Relaxed structures from a DFT study of Al(C2H5)3I adsorbed on Al-terminated Al3Ta(110)

They can include metastable forms and reference structures, such as a clean host or a free molecule. Learned potentials proposed many of the starting structures, and made any amorphous part.

A slab (Al67C6H15ITa18), relaxed in rev-vdW-DF2 with the first 48 atoms held:
107
Lattice="10.8783 0 0 -2.7196 12.8247 0 0 0 27.5" pbc="T T F"
Al 1.36 2.138 6
Al 4.079 2.138 6
Al 6.799 2.138 6
Al 9.518 2.138 6
Al -1.36 6.412 6
Al 1.36 6.412 6
Al 4.079 6.412 6
Al 6.799 6.412 6
Al -1.36 10.687 6
Al 1.36 10.687 6
Al 4.079 10.687 6
Al 6.799 10.687 6
Al 0 0 7.36
Ta 2.72 0 7.36
Al 5.439 0 7.36
Ta 8.159 0 7.36
Ta 0 4.275 7.36
Al 2.72 4.275 7.36
Ta 5.439 4.275 7.36
Al 8.159 4.275 7.36
Al 0 8.55 7.36
Ta 2.72 8.55 7.36
Al 5.439 8.55 7.36
Ta 8.159 8.55 7.36
Al 1.36 2.138 8.72
Al 4.079 2.138 8.72
Al 6.799 2.138 8.72
Al 9.518 2.138 8.72
Al -1.36 6.412 8.72
Al 1.36 6.412 8.72
Al 4.079 6.412 8.72
Al 6.799 6.412 8.72
Al -1.36 10.687 8.72
Al 1.36 10.687 8.72
Al 4.079 10.687 8.72
Al 6.799 10.687 8.72
Ta 0 0 10.079
Al 2.72 0 10.079
Ta 5.439 0 10.079
Al 8.159 0 10.079
Al 0 4.275 10.079
Ta 2.72 4.275 10.079
Al 5.439 4.275 10.079
Ta 8.159 4.275 10.079
Ta 0 8.55 10.079
Al 2.72 8.55 10.079
Ta 5.439 8.55 10.079
Al 8.159 8.55 10.079
Al 1.359 2.139 11.39
Al 4.079 2.14 11.397
Al 6.802 2.135 11.424
Al 9.518 2.133 11.43
Al 1.361 6.415 11.415
Al 4.08 6.416 11.413
Al 6.801 6.41 11.417
Al 9.516 6.408 11.417
Al -1.362 10.684 11.416
Al 1.361 10.684 11.414
Al 4.078 10.689 11.417
Al 6.799 10.688 11.415
Ta 2.716 0.003 12.781
Ta 8.156 0.011 12.771
Ta 0.006 4.259 12.775
Ta 5.437 4.266 12.784
Ta 8.159 8.547 12.796
Ta 2.719 8.551 12.791
Al 5.44 0.012 13.007
Al 10.871 0.017 12.991
Al 8.163 4.23 13.041
Al 2.72 4.288 12.988
Al -0.001 8.548 13.007
Al 5.439 8.554 13.011
Al 1.371 2.149 14.017
Al 4.064 2.147 14.018
Al 6.78 2.12 14.129
Al -1.356 6.396 14.056
Al 1.354 6.4 14.054
Al 4.081 6.405 14.054
Al 6.801 6.4 14.055
Al -1.364 10.694 14.056
Al 1.361 10.692 14.056
Al 4.084 10.702 14.056
Al 6.792 10.705 14.056
Al 9.525 2.106 14.169
H 6.797 1.087 16.113
H 6.981 2.924 16.221
H 4.42 2.364 16.325
C 6.589 2.002 16.705
I 10.251 1.819 16.848
C 5.139 2.127 17.148
H 5.792 11.709 17.303
H 4.027 11.78 17.432
H 4.78 1.192 17.606
H 8.761 4.759 17.682
H 6.997 4.83 17.846
H 5.009 2.938 17.882
C 4.956 11.685 18.023
Al 7.839 1.806 18.297
C 7.939 4.761 18.418
H 4.945 10.678 18.473
H 8.027 5.695 18.997
C 5.081 12.805 19.068
C 7.975 3.506 19.306
H 5.983 12.643 19.684
H 4.234 12.748 19.778
H 8.896 3.503 19.915
H 7.146 3.545 20.039

A slab (Al67C6H15ITa18), relaxed in rev-vdW-DF2 with the first 48 atoms held:
107
Lattice="10.8783 0 0 -2.7196 12.8247 0 0 0 27.5" pbc="T T F"
Al 1.36 2.138 6
Al 4.079 2.138 6
Al 6.799 2.138 6
Al 9.518 2.138 6
Al -1.36 6.412 6
Al 1.36 6.412 6
Al 4.079 6.412 6
Al 6.799 6.412 6
Al -1.36 10.687 6
Al 1.36 10.687 6
Al 4.079 10.687 6
Al 6.799 10.687 6
Al 0 0 7.36
Ta 2.72 0 7.36
Al 5.439 0 7.36
Ta 8.159 0 7.36
Ta 0 4.275 7.36
Al 2.72 4.275 7.36
Ta 5.439 4.275 7.36
Al 8.159 4.275 7.36
Al 0 8.55 7.36
Ta 2.72 8.55 7.36
Al 5.439 8.55 7.36
Ta 8.159 8.55 7.36
Al 1.36 2.138 8.72
Al 4.079 2.138 8.72
Al 6.799 2.138 8.72
Al 9.518 2.138 8.72
Al -1.36 6.412 8.72
Al 1.36 6.412 8.72
Al 4.079 6.412 8.72
Al 6.799 6.412 8.72
Al -1.36 10.687 8.72
Al 1.36 10.687 8.72
Al 4.079 10.687 8.72
Al 6.799 10.687 8.72
Ta 0 0 10.079
Al 2.72 0 10.079
Ta 5.439 0 10.079
Al 8.159 0 10.079
Al 0 4.275 10.079
Ta 2.72 4.275 10.079
Al 5.439 4.275 10.079
Ta 8.159 4.275 10.079
Ta 0 8.55 10.079
Al 2.72 8.55 10.079
Ta 5.439 8.55 10.079
Al 8.159 8.55 10.079
Al 1.36 2.136 11.416
Al 4.081 2.136 11.418
Al 6.798 2.14 11.414
Al 9.521 2.14 11.416
Al -1.357 6.416 11.417
Al 1.357 6.415 11.416
Al 4.079 6.408 11.412
Al 6.798 6.41 11.415
Al -1.36 10.691 11.429
Al 1.357 10.69 11.424
Al 4.079 10.685 11.397
Al 6.8 10.686 11.39
Ta 0 4.278 12.797
Ta 5.44 4.273 12.792
Ta 2.721 8.557 12.78
Ta 8.153 8.566 12.775
Ta 0.003 12.813 12.773
Ta 5.442 12.821 12.782
Al 2.72 4.27 13.01
Al 8.159 4.277 13.008
Al 5.438 8.536 12.988
Al -0.004 8.594 13.038
Al -2.713 12.808 12.989
Al 2.719 12.812 13.011
Al 4.094 10.676 14.018
Al 6.787 10.674 14.019
Al 1.366 2.119 14.058
Al 4.075 2.122 14.058
Al 6.798 2.133 14.055
Al 9.523 2.131 14.057
Al -1.364 6.429 14.057
Al 1.358 6.424 14.054
Al 4.078 6.42 14.053
Al 6.805 6.425 14.055
Al 1.379 10.699 14.131
Al -1.369 10.72 14.166
H 1.131 9.802 16.148
H 1.358 11.639 16.177
H 3.709 10.326 16.325
C 1.537 10.677 16.702
I -2.115 11.09 16.837
C 2.977 10.484 17.154
H -0.835 7.976 17.343
H 0.918 7.763 17.507
H 2.585 0.992 17.581
H 3.339 11.358 17.717
H 4.333 0.767 17.76
H 3.08 9.597 17.8
C -0.024 7.833 18.079
C 3.392 0.878 18.326
Al 0.274 10.771 18.292
H -0.185 6.848 18.547
H 3.461 1.83 18.876
C 0.016 8.981 19.102
C 0.42 12.499 19.25
H -0.909 8.978 19.705
H 0.833 8.802 19.827
H -0.49 12.673 19.852
H 1.241 12.418 19.987

A slab (Al67C6H15ITa18), relaxed in rev-vdW-DF2 with the first 48 atoms held:
107
Lattice="10.8783 0 0 -2.7196 12.8247 0 0 0 27.5" pbc="T T F"
Al 1.36 2.138 6
Al 4.079 2.138 6
Al 6.799 2.138 6
Al 9.518 2.138 6
Al -1.36 6.412 6
Al 1.36 6.412 6
Al 4.079 6.412 6
Al 6.799 6.412 6
Al -1.36 10.687 6
Al 1.36 10.687 6
Al 4.079 10.687 6
Al 6.799 10.687 6
Al 0 0 7.36
Ta 2.72 0 7.36
Al 5.439 0 7.36
Ta 8.159 0 7.36
Ta 0 4.275 7.36
Al 2.72 4.275 7.36
Ta 5.439 4.275 7.36
Al 8.159 4.275 7.36
Al 0 8.55 7.36
Ta 2.72 8.55 7.36
Al 5.439 8.55 7.36
Ta 8.159 8.55 7.36
Al 1.36 2.138 8.72
Al 4.079 2.138 8.72
Al 6.799 2.138 8.72
Al 9.518 2.138 8.72
Al -1.36 6.412 8.72
Al 1.36 6.412 8.72
Al 4.079 6.412 8.72
Al 6.799 6.412 8.72
Al -1.36 10.687 8.72
Al 1.36 10.687 8.72
Al 4.079 10.687 8.72
Al 6.799 10.687 8.72
Ta 0 0 10.079
Al 2.72 0 10.079
Ta 5.439 0 10.079
Al 8.159 0 10.079
Al 0 4.275 10.079
Ta 2.72 4.275 10.079
Al 5.439 4.275 10.079
Ta 8.159 4.275 10.079
Ta 0 8.55 10.079
Al 2.72 8.55 10.079
Ta 5.439 8.55 10.079
Al 8.159 8.55 10.079
Al 1.361 2.138 11.405
Al 4.08 2.134 11.428
Al 6.797 2.138 11.404
Al 9.519 2.14 11.412
Al -1.357 6.415 11.415
Al 1.361 6.416 11.417
Al 4.081 6.409 11.415
Al 6.8 6.409 11.414
Al -1.358 10.688 11.401
Al 1.36 10.688 11.44
Al 4.078 10.684 11.402
Al 6.799 10.685 11.411
Ta 8.156 -0.001 12.789
Ta 0.003 4.277 12.793
Ta 5.444 4.261 12.796
Ta 2.729 8.561 12.781
Ta 8.161 8.551 12.788
Ta -0.013 12.82 12.758
Al 10.872 0.001 12.987
Al 2.724 4.265 13.025
Al 8.164 4.278 12.998
Al 5.445 8.542 12.995
Al 0.012 8.58 13.021
Al 2.703 12.808 13.011
Al 1.363 2.114 14.031
Al 6.808 2.141 14.033
Al -1.367 10.71 14.026
Al 4.088 10.673 14.034
Al 4.075 2.119 14.123
Al 9.526 2.134 14.053
Al -1.353 6.418 14.055
Al 1.369 6.425 14.057
Al 4.076 6.419 14.056
Al 6.798 6.406 14.055
Al 6.801 10.688 14.053
Al 1.352 10.699 14.205
H 4.297 0.897 15.862
H 1.238 0.356 16.197
H 3.624 2.417 16.605
H 6.212 2.538 16.647
C 4.248 1.517 16.788
I 1.527 10.613 16.945
H -1.848 10.828 17.127
H 7.537 11.792 17.184
C 1.234 0.163 17.289
C 5.639 1.857 17.312
H 6.244 0.946 17.445
C -2.31 11.725 17.577
H 0.728 1.044 17.735
Al 3.129 0.234 17.901
H 5.582 2.358 18.291
H -2.388 11.524 18.656
C 3.64 0.084 19.808
H 2.016 12.78 19.874
H 0.404 10.806 20.181
H 3.439 1.066 20.277
C 0.215 11.803 20.611
H -0.877 11.944 20.622
H 0.546 11.769 21.662

A slab (Al67C6H15ITa18), relaxed in rev-vdW-DF2 with the first 48 atoms held:
107
Lattice="10.8783 0 0 -2.7196 12.8247 0 0 0 27.5" pbc="T T F"
Al 1.36 2.138 6
Al 4.079 2.138 6
Al 6.799 2.138 6
Al 9.518 2.138 6
Al -1.36 6.412 6
Al 1.36 6.412 6
Al 4.079 6.412 6
Al 6.799 6.412 6
Al -1.36 10.687 6
Al 1.36 10.687 6
Al 4.079 10.687 6
Al 6.799 10.687 6
Al 0 0 7.36
Ta 2.72 0 7.36
Al 5.439 0 7.36
Ta 8.159 0 7.36
Ta 0 4.275 7.36
Al 2.72 4.275 7.36
Ta 5.439 4.275 7.36
Al 8.159 4.275 7.36
Al 0 8.55 7.36
Ta 2.72 8.55 7.36
Al 5.439 8.55 7.36
Ta 8.159 8.55 7.36
Al 1.36 2.138 8.72
Al 4.079 2.138 8.72
Al 6.799 2.138 8.72
Al 9.518 2.138 8.72
Al -1.36 6.412 8.72
Al 1.36 6.412 8.72
Al 4.079 6.412 8.72
Al 6.799 6.412 8.72
Al -1.36 10.687 8.72
Al 1.36 10.687 8.72
Al 4.079 10.687 8.72
Al 6.799 10.687 8.72
Ta 0 0 10.079
Al 2.72 0 10.079
Ta 5.439 0 10.079
Al 8.159 0 10.079
Al 0 4.275 10.079
Ta 2.72 4.275 10.079
Al 5.439 4.275 10.079
Ta 8.159 4.275 10.079
Ta 0 8.55 10.079
Al 2.72 8.55 10.079
Ta 5.439 8.55 10.079
Al 8.159 8.55 10.079
Al 1.359 2.139 11.39
Al 4.079 2.14 11.399
Al 6.802 2.135 11.424
Al 9.519 2.133 11.428
Al 1.361 6.415 11.415
Al 4.08 6.416 11.412
Al 6.801 6.41 11.415
Al 9.516 6.409 11.416
Al -1.362 10.685 11.416
Al 1.361 10.685 11.414
Al 4.078 10.689 11.418
Al 6.799 10.688 11.416
Ta 2.717 0.003 12.782
Ta 8.155 0.012 12.774
Ta 0.005 4.258 12.775
Ta 5.438 4.269 12.78
Ta 8.158 8.547 12.797
Ta 2.719 8.552 12.791
Al 5.44 0.012 13.012
Al 10.872 0.016 12.987
Al 8.162 4.231 13.037
Al 2.721 4.288 12.989
Al 0 8.547 13.008
Al 5.439 8.555 13.009
Al 4.067 2.148 14.021
Al 1.373 2.151 14.021
Al 6.78 2.125 14.13
Al -1.354 6.396 14.055
Al 1.354 6.4 14.055
Al 4.081 6.405 14.053
Al 6.8 6.401 14.052
Al -1.364 10.694 14.057
Al 1.36 10.692 14.055
Al 4.083 10.702 14.058
Al 6.793 10.705 14.058
Al 9.529 2.104 14.164
H 7.025 3.055 16.11
H 6.834 1.22 16.232
H 4.461 2.452 16.349
C 6.647 2.201 16.716
I 10.295 1.711 16.828
H 9.099 4.896 17.056
C 5.209 2.391 17.176
H 7.357 5.179 17.237
H 5.088 3.327 17.744
H 4.883 1.558 17.818
C 8.31 5.132 17.793
H 5.577 11.947 17.878
H 3.836 12.224 18.051
H 8.51 6.151 18.165
Al 7.94 2.233 18.284
C 4.781 12.152 18.615
C 8.259 4.085 18.918
H 4.701 11.261 19.26
C 7.787 0.612 19.411
H 9.197 4.116 19.5
H 7.464 4.354 19.639
H 8.703 0.485 20.013
H 6.979 0.78 20.148

A slab (Al67C6H15ITa18), relaxed in rev-vdW-DF2 with the first 48 atoms held:
107
Lattice="10.8783 0 0 -2.7196 12.8247 0 0 0 27.5" pbc="T T F"
Al 1.36 2.138 6
Al 4.079 2.138 6
Al 6.799 2.138 6
Al 9.518 2.138 6
Al -1.36 6.412 6
Al 1.36 6.412 6
Al 4.079 6.412 6
Al 6.799 6.412 6
Al -1.36 10.687 6
Al 1.36 10.687 6
Al 4.079 10.687 6
Al 6.799 10.687 6
Al 0 0 7.36
Ta 2.72 0 7.36
Al 5.439 0 7.36
Ta 8.159 0 7.36
Ta 0 4.275 7.36
Al 2.72 4.275 7.36
Ta 5.439 4.275 7.36
Al 8.159 4.275 7.36
Al 0 8.55 7.36
Ta 2.72 8.55 7.36
Al 5.439 8.55 7.36
Ta 8.159 8.55 7.36
Al 1.36 2.138 8.72
Al 4.079 2.138 8.72
Al 6.799 2.138 8.72
Al 9.518 2.138 8.72
Al -1.36 6.412 8.72
Al 1.36 6.412 8.72
Al 4.079 6.412 8.72
Al 6.799 6.412 8.72
Al -1.36 10.687 8.72
Al 1.36 10.687 8.72
Al 4.079 10.687 8.72
Al 6.799 10.687 8.72
Ta 0 0 10.079
Al 2.72 0 10.079
Ta 5.439 0 10.079
Al 8.159 0 10.079
Al 0 4.275 10.079
Ta 2.72 4.275 10.079
Al 5.439 4.275 10.079
Ta 8.159 4.275 10.079
Ta 0 8.55 10.079
Al 2.72 8.55 10.079
Ta 5.439 8.55 10.079
Al 8.159 8.55 10.079
Al 1.362 2.141 11.416
Al 4.077 2.142 11.417
Al 6.799 2.135 11.414
Al 9.518 2.134 11.414
Al -1.36 6.41 11.395
Al 1.362 6.415 11.425
Al 4.079 6.416 11.429
Al 6.798 6.41 11.391
Al -1.359 10.69 11.416
Al 1.358 10.687 11.416
Al 4.08 10.686 11.417
Al 6.797 10.69 11.415
Ta 2.718 0.004 12.795
Ta -0.003 4.284 12.782
Ta 5.445 4.29 12.775
Ta 2.715 8.539 12.771
Ta 8.156 8.546 12.781
Ta 5.44 12.822 12.793
Al 0 -0.001 13.006
Al 5.439 -0.001 13.013
Al 2.724 4.32 13.04
Al 8.159 4.261 12.987
Al 0.001 8.54 13.009
Al 5.431 8.531 12.991
Al 6.809 6.4 14.018
Al 9.503 6.402 14.017
Al 1.363 2.15 14.054
Al 6.791 2.149 14.056
Al 9.518 2.144 14.054
Al 4.085 2.155 14.057
Al 1.339 6.427 14.128
Al -1.358 10.683 14.057
Al 1.365 10.674 14.057
Al 4.072 10.668 14.057
Al 6.793 10.679 14.056
Al 4.085 6.444 14.171
H 1.335 7.427 16.127
H 1.549 5.59 16.205
H -1.022 6.111 16.314
C 1.141 6.498 16.704
I 4.797 6.746 16.851
C -0.307 6.342 17.142
H 2.954 9.638 17.33
H 1.194 9.515 17.488
H 3.358 3.763 17.636
H -0.681 7.26 17.62
H 1.595 3.66 17.799
H -0.425 5.513 17.858
C 2.129 9.63 18.064
Al 2.384 6.69 18.3
C 2.536 3.735 18.372
H 2.097 10.632 18.525
H 2.64 2.793 18.936
C 2.304 8.503 19.095
C 2.551 4.976 19.281
H 3.21 8.686 19.7
H 1.466 8.527 19.817
H 3.472 4.984 19.89
H 1.723 4.91 20.013
